Relaxed structures from a DFT study of the step Hf(NEtMe)4 → Hf(NEtMe)3* + NEtMe* on bare α-quartz SiO2(0001), closed by siloxane bridges

They can include metastable forms, forms that only their symmetry keeps from distorting, and reference structures, such as a clean host or a free molecule. Many lattices were held, and may come from another functional. Learned potentials proposed many of the starting structures, and made any amorphous part.

A slab (12 C, 46 H, 1 Hf, 4 N, 77 O and 35 Si atoms), relaxed in r2SCAN+rVV10 with the first 56 atoms held:
175
Lattice="12.8783 0 0 -6.4392 11.153 0 0 0 25" pbc="T T F"
O 4.898 0.035 4.75
H 0.004 0.703 4.759
O 0.299 1.628 4.75
H 8.283 2.296 4.759
O 8.578 3.221 4.75
H 3.683 3.89 4.759
O 3.978 4.815 4.75
H -0.916 5.483 4.759
O -0.621 6.408 4.75
H 7.363 7.076 4.759
O 7.658 8.001 4.75
H 2.764 8.669 4.759
O 3.058 9.595 4.75
H -1.836 10.263 4.759
H 6.634 0.006 4.942
H 2.035 1.599 4.942
H 10.314 3.192 4.942
H 5.714 4.786 4.942
H 1.115 6.379 4.942
H -3.484 7.972 4.942
H 4.794 9.565 4.942
O 7.541 0.274 5.191
O 2.942 1.867 5.191
O -1.658 3.46 5.191
O 6.621 5.053 5.191
O 2.022 6.647 5.191
O -2.578 8.24 5.191
O 5.701 9.833 5.191
Si 4.106 0.968 5.848
Si -0.493 2.562 5.848
Si 7.786 4.155 5.848
Si 3.187 5.748 5.848
Si -1.413 7.341 5.848
Si 6.866 8.935 5.848
Si 2.267 10.528 5.848
O 9.677 0.513 6.447
O 5.077 2.107 6.447
O 0.478 3.7 6.447
O 8.757 5.293 6.447
O 4.157 6.887 6.447
O -0.442 8.48 6.447
O -5.042 10.073 6.447
O -0.869 1.538 7.041
O 7.41 3.131 7.041
O 2.81 4.724 7.041
O -1.789 6.317 7.041
O 6.49 7.911 7.041
O 1.891 9.504 7.041
O -2.709 11.097 7.041
Si 10.744 0.739 7.64
Si 6.144 2.333 7.64
Si 1.545 3.926 7.64
Si -3.054 5.519 7.64
Si 5.225 7.113 7.64
Si 0.625 8.706 7.64
Si -3.974 10.299 7.64
O 4.631 10.392 8.102
O 6.55 0.864 8.159
O 1.997 2.493 8.191
O 10.243 4.051 8.167
O 5.683 5.675 8.221
O 1.048 7.246 8.172
O -3.774 8.855 8.364
O 1.862 0.032 8.849
O 10.173 1.555 8.906
O 5.707 3.191 8.944
O 0.981 4.752 8.894
O -3.662 6.342 8.891
O 4.59 7.915 8.874
O 0.065 9.535 8.9
Si 1.886 1.507 9.449
Si 10.159 3.078 9.435
Si 0.998 6.265 9.437
Si 4.563 9.437 9.382
Si 0.047 11.052 9.438
Si 5.649 4.711 9.504
Si -3.726 7.801 9.635
O 5.842 9.889 10.25
O -2.299 8.217 10.327
O 3.259 9.526 10.35
O 5.168 0.059 10.366
O 7.727 0.281 10.41
O 0.575 1.656 10.395
O 3.124 1.835 10.44
O 8.838 3.227 10.376
O -1.464 3.43 10.393
O 4.272 4.727 10.372
O -0.304 6.35 10.39
O 2.247 6.645 10.395
O 6.824 5.202 10.544
O 8.13 7.691 10.887
Si -2.144 8.293 11.924
Si 5.948 9.872 11.859
Si 7.84 0.362 12.025
Si 0.534 1.388 12.002
Si 8.805 3.085 11.995
Si -1.305 3.473 11.999
Si 4.153 4.557 11.978
Si -0.327 6.181 12.002
Si 2.363 6.703 12.01
Si 3.252 9.425 11.978
Si -1.278 10.983 11.98
Si 3.249 1.845 12.054
Si 6.883 5.258 12.171
O 6.306 8.393 12.307
O -1.047 9.425 12.29
O -5.837 10.966 12.302
O 8.836 1.544 12.446
O -0.277 4.627 12.429
O 3.358 7.882 12.448
O 4.253 3.029 12.467
O 2.817 5.245 12.527
O -1.658 6.873 12.529
O 4.521 10.254 12.52
O 3.795 0.424 12.572
O -0.81 2.052 12.568
O 7.53 3.839 12.605
O 10.123 3.763 12.634
O 1.931 10.099 12.583
O 6.385 0.648 12.652
O 1.8 2.093 12.712
O 5.363 5.36 12.655
O 0.917 6.959 12.664
O -3.452 8.664 12.735
Si 7.871 8.151 12.765
H -3.21 5.848 13.248
N 7.624 6.403 13.403
C 8.914 5.95 14.007
O 7.672 8.944 14.233
H 5.722 6.92 14.25
H 8.778 4.997 14.509
H 11.216 0.791 14.602
C 6.639 6.468 14.615
H -2.302 9.838 14.562
H 6.019 4.348 14.714
H -3.653 6.713 14.724
H 0.034 2.521 15.101
H 4.949 0.068 15.293
C 6.384 5.159 15.342
H 7.109 7.169 15.298
H 4.938 10.365 15.343
C 11.527 0.289 15.531
C -2.021 10.28 15.521
H -0.194 9.13 15.609
N 0.066 0.516 15.782
Hf -5.161 10.03 15.839
C 0.415 1.915 15.938
H 7.257 4.811 15.896
H 1.503 2.033 15.954
H 5.608 5.374 16.082
C -1.066 9.33 16.24
N -3.248 10.57 16.239
H 9.573 0.433 16.455
H -1.558 8.376 16.452
C 10.605 0.729 16.665
H 10.619 1.815 16.783
H 0.02 2.352 16.867
H 3.834 1.184 17.22
H -3.899 7.804 17.211
H -0.706 9.743 17.186
N 7.126 8.751 17.335
C 3.368 0.209 17.441
H 5.087 9.243 17.413
H 10.909 0.284 17.617
H 7.669 6.766 17.776
H 2.396 0.417 17.912
H 5.453 7.574 17.876
C 8.086 7.788 17.852
C 5.815 8.616 17.934
H -2.455 10.861 18.201
H 5.788 8.908 18.995
C -4.353 8.04 19.293
H -3.909 9.035 19.383
H -3.612 7.299 19.609
H 7.681 7.98 19.984

A slab (12 C, 46 H, 1 Hf, 4 N, 77 O and 35 Si atoms), relaxed in rev-vdW-DF2 with the first 56 atoms held:
175
Lattice="12.8783 0 0 -6.4392 11.153 0 0 0 25" pbc="T T F"
O 4.898 0.035 4.75
H 0.004 0.703 4.759
O 0.299 1.628 4.75
H 8.283 2.296 4.759
O 8.578 3.221 4.75
H 3.683 3.89 4.759
O 3.978 4.815 4.75
H -0.916 5.483 4.759
O -0.621 6.408 4.75
H 7.363 7.076 4.759
O 7.658 8.001 4.75
H 2.764 8.669 4.759
O 3.058 9.595 4.75
H -1.836 10.263 4.759
H 6.634 0.006 4.942
H 2.035 1.599 4.942
H 10.314 3.192 4.942
H 5.714 4.786 4.942
H 1.115 6.379 4.942
H -3.484 7.972 4.942
H 4.794 9.565 4.942
O 7.541 0.274 5.191
O 2.942 1.867 5.191
O -1.658 3.46 5.191
O 6.621 5.053 5.191
O 2.022 6.647 5.191
O -2.578 8.24 5.191
O 5.701 9.833 5.191
Si 4.106 0.968 5.848
Si -0.493 2.562 5.848
Si 7.786 4.155 5.848
Si 3.187 5.748 5.848
Si -1.413 7.341 5.848
Si 6.866 8.935 5.848
Si 2.267 10.528 5.848
O 9.677 0.513 6.447
O 5.077 2.107 6.447
O 0.478 3.7 6.447
O 8.757 5.293 6.447
O 4.157 6.887 6.447
O -0.442 8.48 6.447
O -5.042 10.073 6.447
O -0.869 1.538 7.041
O 7.41 3.131 7.041
O 2.81 4.724 7.041
O -1.789 6.317 7.041
O 6.49 7.911 7.041
O 1.891 9.504 7.041
O -2.709 11.097 7.041
Si 10.744 0.739 7.64
Si 6.144 2.333 7.64
Si 1.545 3.926 7.64
Si -3.054 5.519 7.64
Si 5.225 7.113 7.64
Si 0.625 8.706 7.64
Si -3.974 10.299 7.64
O 10.355 4.055 8.118
O 5.617 5.613 8.092
O 6.561 0.875 8.21
O 2.003 2.479 8.19
O 0.989 7.213 8.15
O 4.868 10.476 8.225
O -3.854 8.799 8.374
O 5.275 3.082 8.778
O 1.998 0.028 8.926
O 10.089 1.563 8.872
O 1.024 4.771 8.948
O 4.634 7.959 8.905
O -3.541 6.304 8.973
O 0.123 9.545 8.951
Si 5.329 4.593 9.311
Si 10.209 3.091 9.408
Si 2.008 1.539 9.506
Si 0.9 6.305 9.488
Si 4.803 9.472 9.501
Si 0.076 11.076 9.521
Si -4.062 7.719 9.606
O 6.643 4.658 10.243
O 4.035 4.984 10.232
O 8.89 3.422 10.282
O 7.378 7.195 10.273
O -1.417 3.299 10.421
O -0.481 6.374 10.378
O 7.734 0.462 10.465
O 0.693 1.624 10.464
O 3.256 1.988 10.467
O 2.044 6.926 10.488
O 6.137 9.599 10.45
O 3.534 9.838 10.456
O -1.238 11.118 10.493
O -3.299 8.328 10.911
Si 6.983 5.919 11.228
Si 8.66 3.7 11.874
Si 4.247 5.124 11.87
Si -0.568 6.185 12.016
Si 7.81 0.866 12.054
Si 0.703 1.401 12.089
Si 3.418 2.218 12.084
Si -1.34 3.36 12.052
O 8.164 5.24 12.143
O 5.598 6.032 12.109
Si 2.12 7.154 12.111
Si 6.348 9.698 12.08
Si 3.432 9.948 12.089
Si -1.289 10.946 12.13
O 7.697 2.468 12.369
O 4.265 3.575 12.426
O -0.397 4.623 12.438
Si -2.675 8.221 12.419
O -5.551 10.97 12.409
O -1.979 6.753 12.542
O -1.586 9.418 12.53
O 9.195 0.195 12.576
O -0.704 1.986 12.645
O 3.078 5.943 12.643
O 2.626 8.621 12.574
O 4.103 0.886 12.716
O 1.921 2.275 12.742
O 10.061 3.545 12.694
O 0.637 6.994 12.747
O 6.936 8.344 12.739
O 6.584 0.137 12.818
O 4.898 9.97 12.765
O -3.598 8.38 13.728
Si 7.72 8.216 14.208
H 6.061 4.447 14.275
H 10.901 1.113 14.507
H 5.421 6.892 14.839
N 7.501 6.674 14.894
H 2.779 0.599 15.049
H -0.517 3.076 15.105
H 8.56 4.84 15.106
H -3.311 6.299 15.077
O 7.248 9.444 15.136
H 5.261 0.214 15.183
C 5.858 4.823 15.289
C 8.61 5.894 15.432
C 6.173 6.315 15.407
H 4.794 4.645 15.517
C 10.973 0.815 15.57
H 4.471 10.857 15.574
H 8.832 0.983 15.883
H -2.097 9.988 15.856
C 3.316 0.752 16.009
H 3.591 1.831 16.03
H 6.452 4.223 15.996
C -1.85 11.054 15.998
N -0.599 1.202 16.116
C -0.347 2.635 16.109
C 9.764 1.376 16.323
H 9.724 2.475 16.253
H 0.7 2.831 16.39
H 8.617 5.905 16.543
H 6.07 6.619 16.472
Hf -5.824 10.799 16.6
H -0.993 3.182 16.823
H 5.149 0.004 16.941
N 2.401 0.459 17.113
H 9.785 1.099 17.39
H 7.562 8.351 17.763
N 6.315 9.956 18.297
C 2.918 0.819 18.421
H 3.236 1.884 18.441
H 6.097 7.877 18.64
C 6.899 8.649 18.604
H 3.793 0.211 18.727
H 11.261 0.156 18.873
H 2.137 0.686 19.185
C 5.261 10.358 19.208
H 4.451 9.599 19.256
C 7.713 8.597 19.899
H -4.335 9.321 19.866
H 8.138 7.59 20.044
H 5.628 10.51 20.243
H 7.092 8.826 20.778

A slab (12 C, 46 H, 1 Hf, 4 N, 77 O and 35 Si atoms), relaxed in PBEsol with the first 56 atoms held:
175
Lattice="12.8783 0 0 -6.4392 11.153 0 0 0 25" pbc="T T F"
O 4.898 0.035 4.75
H 0.004 0.703 4.759
O 0.299 1.628 4.75
H 8.283 2.296 4.759
O 8.578 3.221 4.75
H 3.683 3.89 4.759
O 3.978 4.815 4.75
H -0.916 5.483 4.759
O -0.621 6.408 4.75
H 7.363 7.076 4.759
O 7.658 8.001 4.75
H 2.764 8.669 4.759
O 3.058 9.595 4.75
H -1.836 10.263 4.759
H 6.634 0.006 4.942
H 2.035 1.599 4.942
H 10.314 3.192 4.942
H 5.714 4.786 4.942
H 1.115 6.379 4.942
H -3.484 7.972 4.942
H 4.794 9.565 4.942
O 7.541 0.274 5.191
O 2.942 1.867 5.191
O -1.658 3.46 5.191
O 6.621 5.053 5.191
O 2.022 6.647 5.191
O -2.578 8.24 5.191
O 5.701 9.833 5.191
Si 4.106 0.968 5.848
Si -0.493 2.562 5.848
Si 7.786 4.155 5.848
Si 3.187 5.748 5.848
Si -1.413 7.341 5.848
Si 6.866 8.935 5.848
Si 2.267 10.528 5.848
O 9.677 0.513 6.447
O 5.077 2.107 6.447
O 0.478 3.7 6.447
O 8.757 5.293 6.447
O 4.157 6.887 6.447
O -0.442 8.48 6.447
O -5.042 10.073 6.447
O -0.869 1.538 7.041
O 7.41 3.131 7.041
O 2.81 4.724 7.041
O -1.789 6.317 7.041
O 6.49 7.911 7.041
O 1.891 9.504 7.041
O -2.709 11.097 7.041
Si 10.744 0.739 7.64
Si 6.144 2.333 7.64
Si 1.545 3.926 7.64
Si -3.054 5.519 7.64
Si 5.225 7.113 7.64
Si 0.625 8.706 7.64
Si -3.974 10.299 7.64
O 10.358 4.068 8.136
O 5.622 5.623 8.096
O 6.552 0.886 8.23
O 2.002 2.49 8.203
O 0.989 7.225 8.166
O 4.869 10.488 8.243
O -3.87 8.814 8.399
O 5.282 3.096 8.769
O 1.994 0.042 8.911
O 10.091 1.574 8.859
O 1.022 4.779 8.934
O 4.644 7.97 8.897
O 0.116 9.556 8.936
O -3.557 6.317 8.953
Si 5.354 4.6 9.312
Si 10.217 3.09 9.414
Si 2.01 1.541 9.507
Si 0.912 6.303 9.491
Si 4.809 9.474 9.508
Si 0.07 11.072 9.526
Si -4.055 7.719 9.617
O 6.679 4.658 10.224
O 4.07 4.985 10.239
O 8.901 3.405 10.288
O 7.408 7.192 10.322
O -1.41 3.282 10.427
O -0.457 6.368 10.388
O 7.731 0.441 10.469
O 0.7 1.628 10.467
O 3.263 1.977 10.462
O 2.069 6.896 10.484
O 6.132 9.586 10.468
O 3.536 9.833 10.455
O -1.237 11.1 10.502
O -3.256 8.301 10.906
Si 7.012 5.891 11.237
Si 8.676 3.669 11.879
Si 4.281 5.109 11.872
Si -0.536 6.175 12.02
Si 7.804 0.842 12.055
Si 0.71 1.408 12.088
Si 3.421 2.212 12.075
Si -1.332 3.352 12.054
O 5.637 5.994 12.126
Si 2.152 7.126 12.101
Si 6.336 9.714 12.094
Si 3.43 9.934 12.083
Si -1.294 10.944 12.136
O 8.181 5.205 12.153
O 7.716 2.441 12.37
O 4.27 3.562 12.42
O -0.394 4.614 12.439
Si -2.66 8.203 12.421
O -5.561 10.98 12.408
O 9.174 0.16 12.586
O 3.12 5.935 12.639
O -1.93 6.759 12.556
O 2.651 8.593 12.56
O -1.614 9.431 12.556
O 4.107 0.89 12.716
O -0.687 1.993 12.662
O 1.932 2.272 12.738
O 10.073 3.523 12.698
O 6.574 0.133 12.824
O 0.68 6.959 12.752
O 6.915 8.378 12.785
O 4.887 9.992 12.769
O -3.601 8.304 13.716
Si 7.728 8.228 14.228
H 5.803 4.58 14.429
H 10.977 0.987 14.824
N 7.441 6.704 14.926
H 5.387 7.061 14.932
H -3.401 6.205 15.037
H 8.377 4.818 15.186
O 7.358 9.469 15.183
H 5.222 0.547 15.263
H 2.739 0.727 15.294
C 5.703 4.993 15.446
H -0.533 2.916 15.529
C 8.512 5.883 15.455
C 6.121 6.453 15.495
H 4.644 10.631 15.74
H 4.65 4.891 15.759
C 11.066 0.586 15.857
H -1.945 10.197 15.899
C 4.643 0.119 16.098
H 6.31 4.37 16.123
H 8.917 0.59 16.168
C 3.304 0.83 16.246
N -0.548 1.006 16.45
H 3.478 1.924 16.371
C -0.38 2.439 16.521
H 8.575 5.943 16.564
H 6.075 6.804 16.552
C 9.829 0.974 16.657
H 9.728 2.07 16.731
Hf -5.708 10.637 16.793
H 0.641 2.682 16.862
H 5.255 0.219 17.01
H -1.088 2.918 17.228
N 2.477 0.342 17.34
H 9.869 0.565 17.681
H 7.984 8.263 17.812
N 6.51 9.625 18.42
C 3.04 0.586 18.647
H 6.569 7.517 18.572
C 7.254 8.395 18.644
H 3.978 0.021 18.83
H 3.28 1.664 18.784
H 4.835 10.71 19.052
H 4.704 8.938 19.297
C 5.402 9.805 19.326
H 2.319 0.3 19.431
C 8.011 8.331 19.965
H -4.14 9.156 20.041
H 8.559 7.377 20.053
H 5.725 9.927 20.381
H 7.324 8.397 20.826
